Relaxed point defects in MgZnSe6Al2Te2Ga2 (P-3m1)

Each is one defect in a periodic cell, named by the atoms that it adds and removes. Nearby atoms may have rearranged, and its site needn't be the most stable one. Unless it was free, the lattice is the bulk crystal's, which may come from another functional.

One Zn vacancy (Al14Ga14Mg7Se42Te14Zn6, charge -2), relaxed in r2SCAN+rVV10:
97
Lattice="1.9808 10.2925 0 9.904 3.4308 0 3.9616 0 -26.1692" pbc="T T T"
Se 7.925 2.286 -24.765
Se 5.945 5.717 -24.763
Se 9.906 5.718 -24.763
Se 13.868 5.717 -24.763
Se 7.925 9.149 -24.762
Se 11.887 9.148 -24.765
Se 13.868 12.579 -24.763
Al 3.952 2.286 -22.463
Al 7.917 2.282 -22.465
Al 5.933 5.719 -22.464
Al 9.899 5.717 -22.464
Al 7.917 9.149 -22.463
Al 11.878 9.148 -22.466
Al 13.859 12.577 -22.463
Se 5.937 1.14 -21.465
Se 7.919 4.568 -21.474
Se 11.881 4.567 -21.462
Se 5.94 8.001 -21.463
Se 9.901 8.001 -21.466
Se 13.86 7.999 -21.466
Se 11.883 11.43 -21.464
Te 3.96 2.283 -17.991
Te 7.949 2.303 -18.031
Te 5.944 5.708 -18.031
Te 9.894 5.739 -18.03
Te 7.917 9.171 -17.985
Te 11.892 9.161 -18.009
Te 13.884 12.591 -17.988
Ga 3.973 4.567 -16.704
Ga 7.933 4.575 -16.701
Ga 11.858 4.598 -16.665
Ga 5.957 7.96 -16.662
Ga 9.905 8.014 -16.709
Ga 11.907 11.448 -16.704
Ga 7.974 11.47 -16.66
Se 11.939 4.543 -14.386
Se 3.953 4.605 -14.392
Se 7.914 4.563 -14.391
Se 9.917 7.992 -14.396
Se 5.939 8.077 -14.384
Se 7.853 11.398 -14.383
Se 11.856 11.421 -14.394
Zn 5.892 3.339 -13.082
Zn 9.995 3.425 -13.095
Zn 11.935 6.78 -13.086
Zn 4.006 6.942 -13.067
Zn 7.871 6.923 -13.118
Zn 9.807 10.282 -13.078
Se 3.958 2.203 -11.787
Se 7.949 2.292 -11.777
Se 5.946 5.675 -11.779
Se 9.889 5.723 -11.79
Se 11.893 9.147 -11.785
Se 4.034 9.179 -11.787
Se 7.868 9.161 -11.791
Ga 3.942 2.332 -9.51
Ga 7.898 2.273 -9.465
Ga 5.923 5.725 -9.466
Ga 9.903 5.707 -9.479
Ga 3.908 9.116 -9.51
Ga 7.952 9.126 -9.512
Ga 11.871 9.148 -9.477
Te 1.984 1.12 -8.189
Te 7.916 4.564 -8.172
Te 5.942 8.012 -8.185
Te 7.898 11.422 -8.184
Te 3.952 4.583 -8.141
Te 9.914 7.979 -8.149
Te 11.859 11.417 -8.14
Se 3.964 2.291 -4.71
Se 1.985 5.724 -4.697
Se 5.946 5.724 -4.704
Se 9.907 5.722 -4.704
Se 3.967 9.155 -4.707
Se 7.928 9.157 -4.709
Se 9.905 12.585 -4.705
Al 1.988 1.145 -3.707
Al 3.97 4.573 -3.706
Al 7.93 4.575 -3.705
Al 5.952 8.008 -3.708
Al 9.909 8.006 -3.706
Al 7.928 11.439 -3.706
Al 11.892 11.441 -3.706
Se 1.979 1.145 -1.407
Se 3.96 4.576 -1.406
Se 7.921 4.575 -1.405
Se 1.979 8.007 -1.407
Se 5.941 8.006 -1.408
Se 9.901 8.006 -1.406
Se 7.921 11.437 -1.406
Mg 0 0 0
Mg 1.98 3.431 -0.001
Mg 5.942 3.431 0
Mg 3.962 6.862 0
Mg 7.923 6.861 0
Mg 5.942 10.292 -0.001
Mg 9.905 10.292 0

One Zn vacancy (Al14Ga14Mg7Se42Te14Zn6, charge -1, atomic moments summing to 0.7 μB), relaxed in r2SCAN+rVV10:
97
Lattice="1.9808 10.2925 0 9.904 3.4308 0 3.9616 0 -26.1692" pbc="T T T"
Se 7.925 2.286 -24.768
Se 5.944 5.718 -24.767
Se 9.906 5.717 -24.767
Se 13.867 5.718 -24.765
Se 7.925 9.148 -24.765
Se 11.886 9.148 -24.768
Se 13.868 12.579 -24.765
Al 3.955 2.286 -22.47
Al 7.915 2.286 -22.474
Al 5.934 5.716 -22.473
Al 9.896 5.718 -22.473
Al 7.915 9.148 -22.471
Al 11.877 9.148 -22.474
Al 13.858 12.578 -22.471
Se 5.94 1.139 -21.466
Se 7.919 4.569 -21.469
Se 11.88 4.569 -21.468
Se 5.939 7.999 -21.467
Se 9.901 8.001 -21.467
Se 13.86 8.001 -21.467
Se 11.88 11.431 -21.467
Te 3.964 2.291 -17.997
Te 7.943 2.298 -18.02
Te 5.944 5.711 -18.023
Te 9.894 5.741 -18.024
Te 7.921 9.166 -17.994
Te 11.893 9.165 -17.997
Te 13.883 12.596 -17.985
Ga 3.976 4.568 -16.71
Ga 7.933 4.576 -16.711
Ga 11.864 4.604 -16.681
Ga 5.961 7.967 -16.676
Ga 9.906 8.017 -16.712
Ga 7.961 11.458 -16.683
Ga 11.91 11.451 -16.705
Se 11.977 4.543 -14.396
Se 3.965 4.6 -14.389
Se 7.906 4.561 -14.391
Se 9.918 7.996 -14.391
Se 5.963 8.096 -14.386
Se 7.886 11.397 -14.387
Se 11.88 11.438 -14.381
Zn 5.882 3.347 -13.074
Zn 9.985 3.461 -13.125
Zn 11.922 6.791 -13.094
Zn 4.026 6.927 -13.065
Zn 7.879 6.915 -13.11
Zn 9.818 10.258 -13.052
Se 3.933 2.189 -11.786
Se 7.931 2.278 -11.787
Se 5.942 5.679 -11.778
Se 9.886 5.723 -11.791
Se 3.994 9.179 -11.783
Se 7.831 9.167 -11.784
Se 11.899 9.152 -11.786
Ga 3.941 2.321 -9.496
Ga 7.893 2.268 -9.462
Ga 5.922 5.722 -9.457
Ga 9.901 5.702 -9.472
Ga 3.916 9.124 -9.487
Ga 7.949 9.118 -9.499
Ga 11.87 9.145 -9.466
Te 1.981 1.123 -8.182
Te 3.951 4.577 -8.15
Te 7.914 4.559 -8.18
Te 5.94 8.005 -8.18
Te 9.912 7.976 -8.152
Te 7.901 11.414 -8.186
Te 11.861 11.418 -8.15
Se 3.966 2.294 -4.705
Se 1.985 5.723 -4.704
Se 5.947 5.723 -4.704
Se 9.907 5.723 -4.703
Se 3.964 9.155 -4.705
Se 7.928 9.153 -4.705
Se 9.908 12.585 -4.703
Al 1.989 1.146 -3.699
Al 3.97 4.576 -3.697
Al 7.931 4.576 -3.697
Al 5.95 8.007 -3.7
Al 9.912 8.007 -3.698
Al 7.931 11.437 -3.7
Al 11.892 11.437 -3.697
Se 1.978 1.145 -1.405
Se 3.96 4.575 -1.403
Se 7.921 4.575 -1.403
Se 1.979 8.007 -1.403
Se 5.941 8.006 -1.406
Se 9.901 8.007 -1.404
Se 7.921 11.437 -1.405
Mg 0 0.001 0.001
Mg 1.98 3.431 -0.001
Mg 5.943 3.43 0
Mg 3.962 6.862 -0.001
Mg 7.923 6.861 0
Mg 5.942 10.292 -0.002
Mg 9.904 10.293 -0.001

One Ga vacancy (Al14Ga13Mg7Se42Te14Zn7, charge -3), relaxed in r2SCAN+rVV10:
97
Lattice="1.9808 10.2925 0 9.904 3.4308 0 3.9616 0 -26.1692" pbc="T T T"
Mg 5.936 3.427 -26.056
Mg 9.893 3.429 -26.065
Mg 7.916 6.865 -26.069
Mg 11.879 6.857 -26.069
Mg 5.937 10.294 -26.055
Mg 9.892 10.293 -26.054
Mg 13.856 10.292 -26.077
Se 7.92 2.288 -24.665
Se 5.935 5.721 -24.695
Se 9.898 5.717 -24.689
Se 13.858 5.718 -24.669
Se 7.918 9.145 -24.667
Se 11.881 9.145 -24.694
Se 13.859 12.576 -24.69
Al 5.93 5.73 -22.383
Al 9.895 5.721 -22.375
Al 11.887 9.146 -22.381
Al 13.849 12.574 -22.377
Al 3.95 2.287 -22.349
Al 7.915 2.294 -22.344
Al 7.918 9.148 -22.347
Se 5.936 1.14 -21.379
Se 7.911 4.588 -21.39
Se 11.869 4.562 -21.39
Se 5.926 8.005 -21.389
Se 9.911 7.999 -21.388
Se 13.865 8.008 -21.389
Se 11.881 11.423 -21.387
Te 7.864 2.278 -18.104
Te 4.116 2.259 -18.032
Te 5.954 5.75 -18.006
Te 9.936 5.741 -18
Te 11.913 9.198 -18.005
Te 7.97 9.325 -18.035
Te 13.913 12.599 -17.997
Ga 3.987 4.496 -16.806
Ga 7.954 4.489 -16.827
Ga 12.021 4.655 -16.819
Ga 6.1 8.089 -16.813
Ga 9.844 8.078 -16.819
Ga 11.812 11.53 -16.821
Se 7.922 11.456 -14.759
Se 3.965 4.608 -14.452
Se 7.931 4.604 -14.47
Se 11.86 4.571 -14.465
Se 5.922 8 -14.461
Se 9.927 7.99 -14.461
Se 11.903 11.431 -14.468
Zn 6.097 10.377 -13.574
Zn 9.751 10.376 -13.586
Zn 5.952 3.266 -13.537
Zn 9.864 3.371 -13.133
Zn 11.956 6.829 -13.122
Zn 7.898 6.93 -13.122
Zn 3.961 6.843 -12.985
Se 7.896 2.25 -11.854
Se 4.007 2.246 -11.847
Se 5.967 5.674 -11.814
Se 9.908 5.699 -11.819
Se 11.859 9.127 -11.812
Se 3.988 9.159 -11.818
Se 7.938 9.182 -11.847
Ga 3.939 2.272 -9.556
Ga 7.908 2.272 -9.561
Ga 7.905 9.121 -9.558
Ga 5.922 5.725 -9.515
Ga 9.886 5.696 -9.512
Ga 3.916 9.116 -9.521
Ga 11.888 9.118 -9.515
Te 1.972 1.113 -8.204
Te 3.965 4.54 -8.185
Te 7.906 4.548 -8.203
Te 5.926 7.999 -8.189
Te 9.894 7.98 -8.202
Te 7.912 11.409 -8.23
Te 11.854 11.403 -8.186
Se 3.953 2.288 -4.633
Se 1.975 5.719 -4.635
Se 5.936 5.719 -4.634
Se 9.9 5.717 -4.632
Se 7.917 9.149 -4.635
Se 3.956 9.153 -4.635
Se 9.897 12.58 -4.635
Al 1.978 1.14 -3.617
Al 3.959 4.571 -3.622
Al 7.92 4.571 -3.622
Al 5.938 8.002 -3.623
Al 9.901 8.002 -3.625
Al 7.919 11.432 -3.624
Al 11.883 11.434 -3.625
Se 1.971 1.144 -1.321
Se 3.95 4.572 -1.328
Se 7.915 4.571 -1.328
Se 1.972 8.009 -1.331
Se 5.934 8.007 -1.329
Se 9.896 8 -1.331
Se 7.908 11.435 -1.33

One Ga vacancy (Al14Ga13Mg7Se42Te14Zn7, charge -1), loosely relaxed in r2SCAN+rVV10:
97
Lattice="1.9808 10.2925 0 9.904 3.4308 0 3.9616 0 -26.1692" pbc="T T T"
Mg 3.958 0.005 -26.124
Mg 5.937 3.434 -26.126
Mg 9.899 3.434 -26.131
Mg 7.92 6.866 -26.133
Mg 11.881 6.865 -26.127
Mg 9.899 10.295 -26.129
Mg 13.861 10.296 -26.131
Se 7.921 2.29 -24.736
Se 5.94 5.723 -24.74
Se 9.899 5.721 -24.736
Se 13.86 5.723 -24.728
Se 7.921 9.15 -24.736
Se 11.881 9.153 -24.735
Se 13.861 12.582 -24.737
Al 3.944 2.297 -22.429
Al 7.905 2.293 -22.439
Al 5.924 5.726 -22.443
Al 9.886 5.721 -22.439
Al 7.909 9.154 -22.438
Al 11.868 9.155 -22.438
Al 13.849 12.588 -22.44
Se 5.931 1.144 -21.446
Se 7.907 4.575 -21.439
Se 11.868 4.575 -21.438
Se 5.931 8.009 -21.441
Se 9.891 8.004 -21.435
Se 13.855 8.016 -21.439
Se 11.87 11.44 -21.438
Te 4.074 2.336 -18.063
Te 9.878 5.656 -18.006
Te 5.995 5.831 -17.989
Te 11.9 9.131 -17.986
Te 13.858 12.62 -17.998
Te 7.74 2.149 -17.947
Te 7.999 9.389 -17.931
Ga 4.004 4.55 -16.757
Ga 12.012 4.673 -16.772
Ga 9.843 8 -16.773
Ga 7.875 4.466 -16.724
Ga 6.024 8.152 -16.71
Ga 11.817 11.451 -16.742
Se 7.959 11.433 -14.746
Se 4.017 4.614 -14.417
Se 7.94 4.571 -14.393
Se 11.9 4.579 -14.433
Se 5.952 8.037 -14.385
Se 9.929 7.956 -14.428
Se 11.959 11.415 -14.404
Zn 9.794 10.355 -13.562
Zn 5.945 3.242 -13.42
Zn 6.122 10.409 -13.404
Zn 11.956 6.853 -13.12
Zn 9.857 3.355 -12.991
Zn 7.914 6.907 -12.991
Zn 3.976 6.844 -12.781
Se 7.868 2.214 -11.825
Se 3.988 2.26 -11.822
Se 5.974 5.667 -11.763
Se 9.916 5.687 -11.788
Se 11.847 9.123 -11.795
Se 3.989 9.173 -11.761
Se 7.941 9.188 -11.815
Ga 3.949 2.265 -9.51
Ga 7.892 2.259 -9.513
Ga 5.926 5.725 -9.451
Ga 9.883 5.689 -9.466
Ga 7.904 9.13 -9.507
Ga 11.878 9.106 -9.486
Ga 3.916 9.123 -9.448
Te 1.978 1.127 -8.175
Te 3.954 4.537 -8.174
Te 7.909 4.534 -8.179
Te 5.935 8.001 -8.159
Te 9.886 7.976 -8.184
Te 7.909 11.406 -8.19
Te 11.847 11.392 -8.175
Se 3.965 2.293 -4.672
Se 1.984 5.723 -4.676
Se 5.948 5.722 -4.673
Se 9.908 5.723 -4.674
Se 3.965 9.155 -4.673
Se 7.929 9.153 -4.674
Se 9.907 12.585 -4.672
Al 1.988 1.146 -3.661
Al 3.968 4.576 -3.663
Al 7.932 4.576 -3.661
Al 5.951 8.006 -3.663
Al 9.913 8.006 -3.662
Al 7.93 11.437 -3.663
Al 11.893 11.437 -3.662
Se 1.975 1.148 -1.37
Se 3.955 4.577 -1.372
Se 7.919 4.579 -1.37
Se 1.975 8.011 -1.372
Se 5.938 8.009 -1.373
Se 9.899 8.008 -1.371
Se 7.917 11.439 -1.373

One Ga vacancy (Al14Ga13Mg7Se42Te14Zn7, charge -2, atomic moments summing to 0.7 μB), relaxed in r2SCAN+rVV10:
97
Lattice="1.9808 10.2925 0 9.904 3.4308 0 3.9616 0 -26.1692" pbc="T T T"
Mg 5.934 3.428 -26.076
Mg 9.895 3.43 -26.083
Mg 7.916 6.862 -26.086
Mg 11.878 6.859 -26.08
Mg 5.935 10.294 -26.075
Mg 9.895 10.291 -26.078
Mg 13.857 10.291 -26.087
Se 7.92 2.286 -24.687
Se 5.938 5.72 -24.699
Se 9.897 5.717 -24.694
Se 13.858 5.719 -24.681
Se 7.919 9.145 -24.687
Se 11.88 9.148 -24.695
Se 13.859 12.577 -24.696
Al 3.946 2.291 -22.372
Al 7.91 2.288 -22.382
Al 5.927 5.725 -22.396
Al 9.892 5.718 -22.39
Al 11.877 9.149 -22.391
Al 7.914 9.151 -22.381
Al 13.851 12.581 -22.392
Se 5.934 1.141 -21.398
Se 7.91 4.575 -21.402
Se 11.87 4.567 -21.395
Se 5.933 8.007 -21.399
Se 9.9 8.001 -21.397
Se 13.861 8.012 -21.395
Se 11.877 11.431 -21.398
Te 4.106 2.293 -18.068
Te 7.802 2.211 -18.023
Te 9.9 5.677 -18.012
Te 5.98 5.803 -18.009
Te 11.908 9.168 -18.001
Te 7.991 9.367 -17.996
Te 13.892 12.617 -18.009
Ga 4.005 4.521 -16.795
Ga 7.901 4.476 -16.776
Ga 12.028 4.671 -16.803
Ga 9.846 8.032 -16.803
Ga 6.066 8.134 -16.768
Ga 11.823 11.491 -16.787
Se 7.938 11.453 -14.777
Se 3.984 4.615 -14.454
Se 11.877 4.583 -14.463
Se 9.933 7.977 -14.459
Se 7.938 4.594 -14.442
Se 5.93 8.022 -14.438
Se 11.921 11.426 -14.448
Zn 9.756 10.373 -13.572
Zn 5.948 3.262 -13.505
Zn 6.112 10.404 -13.529
Zn 9.869 3.37 -13.082
Zn 11.964 6.843 -13.092
Zn 7.91 6.926 -13.083
Zn 3.959 6.844 -12.918
Se 7.889 2.241 -11.859
Se 4.009 2.255 -11.852
Se 7.942 9.182 -11.853
Se 5.968 5.671 -11.818
Se 9.917 5.698 -11.819
Se 11.849 9.131 -11.814
Se 3.996 9.167 -11.814
Ga 3.945 2.268 -9.552
Ga 7.906 2.267 -9.559
Ga 7.908 9.122 -9.556
Ga 5.924 5.725 -9.513
Ga 9.889 5.691 -9.506
Ga 3.917 9.118 -9.511
Ga 11.887 9.113 -9.51
Te 1.976 1.115 -8.209
Te 3.968 4.537 -8.198
Te 7.906 4.542 -8.216
Te 5.93 7.998 -8.199
Te 9.891 7.977 -8.211
Te 7.914 11.406 -8.236
Te 11.855 11.401 -8.197
Se 3.955 2.286 -4.639
Se 1.975 5.718 -4.638
Se 5.938 5.718 -4.639
Se 9.898 5.718 -4.64
Se 7.918 9.15 -4.64
Se 3.957 9.151 -4.639
Se 9.898 12.581 -4.64
Al 1.978 1.141 -3.624
Al 3.96 4.57 -3.627
Al 7.922 4.571 -3.625
Al 5.941 8.001 -3.628
Al 9.902 8.002 -3.627
Al 7.922 11.433 -3.628
Al 11.883 11.434 -3.628
Se 1.97 1.143 -1.33
Se 3.95 4.572 -1.334
Se 7.914 4.574 -1.332
Se 1.971 8.007 -1.335
Se 5.934 8.005 -1.334
Se 9.894 8.002 -1.333
Se 7.911 11.435 -1.334

One Al vacancy (Al13Ga14Mg7Se42Te14Zn7, charge -3), relaxed in r2SCAN+rVV10:
97
Lattice="1.9808 10.2925 0 9.904 3.4308 0 3.9616 0 -26.1692" pbc="T T T"
Mg 9.893 3.441 -26.051
Mg 7.92 6.862 -26.067
Mg 9.895 10.278 -26.053
Mg 13.877 10.297 -26.051
Mg 3.963 0.173 -25.871
Mg 5.793 3.353 -25.882
Mg 12.029 6.773 -25.872
Se 7.93 2.28 -24.702
Se 5.941 5.742 -24.698
Se 9.885 5.706 -24.698
Se 7.942 9.136 -24.697
Se 11.884 9.158 -24.696
Se 13.858 12.576 -24.695
Se 13.871 5.723 -24.505
Al 7.85 2.224 -22.381
Al 9.921 5.597 -22.378
Al 5.826 5.764 -22.38
Al 11.963 9.133 -22.375
Al 8.003 9.215 -22.378
Al 13.824 12.671 -22.374
Se 7.834 4.568 -21.468
Se 9.94 7.917 -21.467
Se 5.975 8.079 -21.47
Se 11.871 11.438 -21.464
Se 6.105 1.033 -21.312
Se 11.716 4.483 -21.302
Se 13.867 8.222 -21.299
Te 3.963 2.312 -18.171
Te 7.939 2.318 -18.115
Te 5.957 5.746 -18.104
Te 9.903 5.746 -18.109
Te 7.927 9.158 -18.106
Te 11.871 9.176 -18.11
Te 13.871 12.593 -18.109
Ga 3.964 4.582 -16.859
Ga 11.908 4.598 -16.856
Ga 7.925 11.461 -16.862
Ga 7.936 4.591 -16.818
Ga 5.952 8.023 -16.813
Ga 9.911 8.021 -16.814
Ga 11.896 11.452 -16.824
Se 3.959 4.583 -14.507
Se 7.925 4.582 -14.472
Se 11.887 4.585 -14.505
Se 5.943 8.007 -14.467
Se 9.9 8.017 -14.469
Se 7.92 11.441 -14.51
Se 11.888 11.441 -14.48
Zn 5.942 3.424 -13.226
Zn 9.912 3.431 -13.204
Zn 3.972 6.856 -13.197
Zn 7.93 6.862 -13.183
Zn 11.89 6.868 -13.215
Zn 5.944 10.291 -13.216
Zn 9.902 10.296 -13.205
Se 3.966 2.278 -11.865
Se 7.925 2.278 -11.855
Se 5.95 5.701 -11.851
Se 9.918 5.707 -11.85
Se 3.968 9.146 -11.851
Se 11.894 9.142 -11.852
Se 7.929 9.146 -11.846
Ga 3.952 2.274 -9.542
Ga 7.91 2.27 -9.532
Ga 5.924 5.7 -9.529
Ga 9.897 5.702 -9.527
Ga 3.95 9.139 -9.529
Ga 7.914 9.137 -9.524
Ga 11.875 9.135 -9.53
Te 1.983 1.127 -8.225
Te 3.951 4.548 -8.226
Te 7.917 4.556 -8.231
Te 5.938 7.983 -8.228
Te 9.901 7.984 -8.223
Te 7.916 11.418 -8.224
Te 11.881 11.417 -8.225
Se 3.969 2.298 -4.667
Se 1.99 5.731 -4.655
Se 5.942 5.721 -4.654
Se 9.91 5.724 -4.662
Se 3.972 9.149 -4.656
Se 7.924 9.152 -4.668
Se 9.912 12.581 -4.664
Al 1.993 1.142 -3.602
Al 3.971 4.576 -3.587
Al 7.932 4.575 -3.599
Al 5.952 8.004 -3.588
Al 9.914 8.009 -3.601
Al 7.932 11.436 -3.622
Al 11.897 11.438 -3.587
Se 7.918 11.436 -1.353
Se 1.985 1.14 -1.345
Se 3.906 4.553 -1.324
Se 7.913 4.569 -1.342
Se 5.981 7.971 -1.325
Se 9.898 8.017 -1.343
Se 1.984 8.063 -1.324

One Al vacancy (Al13Ga14Mg7Se42Te14Zn7, charge -2, atomic moments summing to 0.6 μB), relaxed in r2SCAN+rVV10:
97
Lattice="1.9808 10.2925 0 9.904 3.4308 0 3.9616 0 -26.1692" pbc="T T T"
Mg 9.88 3.442 -26.052
Mg 7.908 6.841 -26.063
Mg 13.882 10.329 -26.055
Mg 4.015 0.131 -26.006
Mg 5.818 3.328 -26.025
Mg 11.968 6.84 -25.972
Mg 9.906 10.262 -26.042
Se 7.875 2.277 -24.702
Se 5.884 5.678 -24.697
Se 9.88 5.711 -24.696
Se 7.911 9.134 -24.698
Se 11.895 9.189 -24.688
Se 13.876 12.655 -24.69
Se 13.783 5.732 -24.5
Al 7.837 2.225 -22.365
Al 9.914 5.608 -22.362
Al 5.816 5.752 -22.357
Al 11.956 9.139 -22.355
Al 7.995 9.215 -22.366
Al 13.83 12.684 -22.348
Se 7.833 4.568 -21.464
Se 9.933 7.93 -21.465
Se 5.968 8.067 -21.471
Se 11.87 11.452 -21.471
Se 6.075 1.043 -21.332
Se 11.735 4.511 -21.325
Se 13.854 8.182 -21.323
Te 3.965 2.307 -18.157
Te 7.943 2.319 -18.097
Te 5.962 5.742 -18.083
Te 9.9 5.748 -18.092
Te 7.928 9.158 -18.093
Te 11.872 9.172 -18.089
Te 13.875 12.585 -18.092
Ga 3.968 4.576 -16.845
Ga 7.941 4.589 -16.798
Ga 11.907 4.593 -16.844
Ga 5.959 8.02 -16.796
Ga 9.909 8.021 -16.796
Ga 11.898 11.45 -16.805
Ga 7.928 11.461 -16.848
Se 3.96 4.584 -14.5
Se 7.926 4.583 -14.46
Se 11.886 4.584 -14.499
Se 5.944 8.008 -14.458
Se 9.898 8.016 -14.46
Se 7.92 11.44 -14.503
Se 11.885 11.441 -14.468
Zn 5.943 3.422 -13.221
Zn 9.913 3.431 -13.193
Zn 3.969 6.859 -13.188
Zn 7.93 6.861 -13.162
Zn 11.891 6.868 -13.212
Zn 5.944 10.294 -13.211
Zn 9.901 10.295 -13.193
Se 3.967 2.28 -11.863
Se 7.925 2.28 -11.853
Se 5.947 5.7 -11.849
Se 9.92 5.708 -11.846
Se 3.97 9.146 -11.849
Se 7.928 9.147 -11.844
Se 11.895 9.141 -11.85
Ga 3.951 2.276 -9.542
Ga 7.911 2.273 -9.532
Ga 5.923 5.705 -9.529
Ga 9.893 5.704 -9.525
Ga 3.951 9.139 -9.529
Ga 7.913 9.141 -9.524
Ga 11.877 9.138 -9.529
Te 1.981 1.127 -8.228
Te 3.953 4.55 -8.223
Te 7.914 4.557 -8.23
Te 5.939 7.986 -8.224
Te 9.901 7.988 -8.224
Te 7.916 11.422 -8.223
Te 11.882 11.419 -8.224
Se 3.983 2.294 -4.662
Se 1.996 5.727 -4.651
Se 9.916 5.72 -4.669
Se 3.981 9.142 -4.651
Se 7.933 9.151 -4.652
Se 5.956 5.714 -4.644
Se 9.923 12.581 -4.65
Al 2 1.141 -3.644
Al 3.977 4.574 -3.603
Al 7.946 4.575 -3.61
Al 5.963 7.997 -3.597
Al 9.922 8.002 -3.624
Al 7.944 11.437 -3.618
Al 11.905 11.432 -3.599
Se 2.026 1.118 -1.374
Se 9.91 8.026 -1.352
Se 3.925 4.549 -1.33
Se 7.935 4.573 -1.335
Se 2.001 8.044 -1.325
Se 5.972 7.967 -1.324
Se 7.93 11.438 -1.339

One interstitial Se atom (Al14Ga14Mg7Se43Te14Zn7, charge -2), loosely relaxed in r2SCAN+rVV10:
99
Lattice="1.9808 10.2925 0 9.904 3.4308 0 3.9616 0 -26.1692" pbc="T T T"
Mg 5.944 3.375 -26.124
Mg 9.941 3.436 -26.143
Mg 7.919 6.869 -26.107
Mg 11.907 6.854 -26.093
Mg 5.953 10.277 -26.053
Mg 9.909 10.273 -26.096
Mg 13.876 10.276 -26.115
Se 8.035 2.298 -24.83
Se 5.942 5.613 -24.825
Se 9.886 5.776 -24.793
Se 13.831 5.679 -24.696
Se 11.9 9.14 -24.749
Se 7.927 9.196 -24.705
Se 13.919 12.525 -24.712
Al 8.371 2.404 -22.536
Al 5.892 5.271 -22.528
Al 9.67 6.102 -22.505
Al 14.339 12.102 -22.452
Al 13.415 5.574 -22.382
Al 11.898 9.158 -22.426
Al 7.976 9.75 -22.415
Se 8.031 4.588 -21.568
Se 6.49 1.601 -21.46
Se 13.766 7.824 -21.512
Se 9.76 8.331 -21.496
Se 12.185 11.42 -21.489
Se 6.011 7.258 -21.39
Se 5.869 10.275 -21.392
Se 11.359 5.22 -21.223
Te 3.937 2.31 -18.104
Te 7.923 2.329 -18.057
Te 7.903 9.17 -18.107
Te 11.86 9.166 -18.064
Te 13.835 12.597 -18.103
Te 5.926 5.703 -18.044
Te 9.831 5.752 -18.046
Ga 3.94 4.571 -16.786
Ga 11.859 4.595 -16.833
Ga 5.924 8.019 -16.823
Ga 9.87 8.033 -16.781
Ga 7.905 11.453 -16.824
Ga 11.879 11.454 -16.785
Ga 7.903 4.585 -16.723
Se 11.851 4.589 -14.487
Se 5.924 8.004 -14.477
Se 7.911 11.446 -14.479
Se 3.939 4.586 -14.447
Se 7.899 4.577 -14.391
Se 9.883 8.02 -14.442
Se 11.865 11.444 -14.446
Zn 5.924 10.299 -13.285
Zn 5.916 3.428 -13.157
Zn 3.942 6.877 -13.153
Zn 11.884 6.867 -13.171
Zn 9.888 10.29 -13.156
Zn 9.894 3.421 -13.136
Zn 7.92 6.867 -13.138
Se 3.954 2.268 -11.842
Se 7.908 2.272 -11.818
Se 5.925 5.719 -11.822
Se 9.914 5.711 -11.823
Se 7.902 9.148 -11.838
Se 11.878 9.143 -11.821
Se 3.965 9.154 -11.836
Ga 3.942 2.274 -9.522
Ga 7.896 2.272 -9.501
Ga 5.91 5.71 -9.505
Ga 9.889 5.706 -9.505
Ga 3.937 9.141 -9.516
Ga 7.899 9.132 -9.518
Ga 11.862 9.137 -9.504
Te 1.973 1.127 -8.209
Te 3.943 4.548 -8.207
Te 7.904 4.562 -8.212
Te 5.923 7.991 -8.208
Te 9.885 7.988 -8.208
Te 7.902 11.411 -8.211
Te 11.872 11.42 -8.205
Se 3.971 2.272 -4.72
Se 1.984 5.717 -4.721
Se 5.964 5.718 -4.715
Se 9.911 5.703 -4.71
Se 3.969 9.148 -4.707
Se 7.932 9.14 -4.729
Se 9.922 12.573 -4.709
Al 1.996 1.141 -3.667
Al 3.979 4.564 -3.696
Al 7.933 4.558 -3.664
Al 5.957 8.005 -3.675
Al 9.91 7.989 -3.686
Al 7.945 11.418 -3.686
Al 11.907 11.42 -3.665
Se 1.98 1.119 -1.392
Se 3.969 4.566 -1.434
Se 7.945 4.562 -1.387
Se 1.991 8 -1.39
Se 5.95 8.004 -1.405
Se 9.903 7.98 -1.415
Se 7.943 11.418 -1.418
